Relaxed crystal structures

Lu2FeCoC2 (Pmmm), relaxed in r2SCAN:
{"group": "Pmmm", "cell": {"a": 3.676, "b": 3.593, "c": 6.598}, "sites": [["Lu", "2q", 0, 0, 0.25], ["Fe", "1f", 0.5, 0.5, 0], ["Co", "1h", 0.5, 0.5, 0.5], ["C", "1e", 0, 0.5, 0], ["C", "1d", 0.5, 0, 0.5]]}

Lu2FeRuC2 (Pmmm), relaxed in r2SCAN:
{"group": "Pmmm", "cell": {"a": 3.623, "b": 3.807, "c": 6.559}, "sites": [["Lu", "2q", 0, 0, 0.2464], ["Fe", "1f", 0.5, 0.5, 0], ["Ru", "1h", 0.5, 0.5, 0.5], ["C", "1e", 0, 0.5, 0], ["C", "1d", 0.5, 0, 0.5]]}

Lu3FeCo2C3 (P42/mmc), relaxed in r2SCAN:
{"group": "P4_2/mmc", "cell": {"a": 3.621, "c": 19.824}, "sites": [["Lu", "2e", 0, 0, 0.25], ["Lu", "4g", 0, 0, 0.0832], ["Fe", "2b", 0.5, 0.5, 0], ["Co", "4h", 0.5, 0.5, 0.1675], ["C", "2c", 0, 0.5, 0], ["C", "4i", 0, 0.5, 0.3329]]}

Lu7ZrFe8C8 (P-4m2), relaxed in r2SCAN:
{"group": "P-4m2", "cell": {"a": 7.32, "c": 6.562}, "sites": [["Zr", "1a", 0, 0, 0], ["Lu", "1b", 0.5, 0.5, 0], ["Lu", "2g", 0, 0.5, 0.0022], ["Lu", "1d", 0, 0, 0.5], ["Lu", "1c", 0.5, 0.5, 0.5], ["Lu", "2g", 0, 0.5, 0.5039], ["Fe", "8l", 0.2447, 0.25, 0.246], ["C", "4j", 0.244, 0, 0.2423], ["C", "4k", 0.2489, 0.5, 0.251]]}

ThScFe2C2 (P-4m2), relaxed in r2SCAN:
{"group": "P-4m2", "cell": {"a": 3.688, "c": 6.818}, "sites": [["Sc", "1a", 0, 0, 0], ["Th", "1d", 0, 0, 0.5], ["Fe", "2f", 0.5, 0.5, 0.2215], ["C", "2g", 0, 0.5, 0.2242]]}

Lu4FeCo3C4 (P-4m2), relaxed in r2SCAN:
{"group": "P-4m2", "cell": {"a": 3.615, "c": 26.447}, "sites": [["Lu", "1a", 0, 0, 0], ["Lu", "2e", 0, 0, 0.125], ["Lu", "2e", 0, 0, 0.2506], ["Lu", "2e", 0, 0, 0.3752], ["Lu", "1d", 0, 0, 0.5], ["Fe", "2f", 0.5, 0.5, 0.0638], ["Co", "2f", 0.5, 0.5, 0.1882], ["Co", "2f", 0.5, 0.5, 0.3124], ["Co", "2f", 0.5, 0.5, 0.4377], ["C", "2g", 0, 0.5, 0.0631], ["C", "2g", 0, 0.5, 0.8118], ["C", "2g", 0, 0.5, 0.3128], ["C", "2g", 0, 0.5, 0.5624]]}
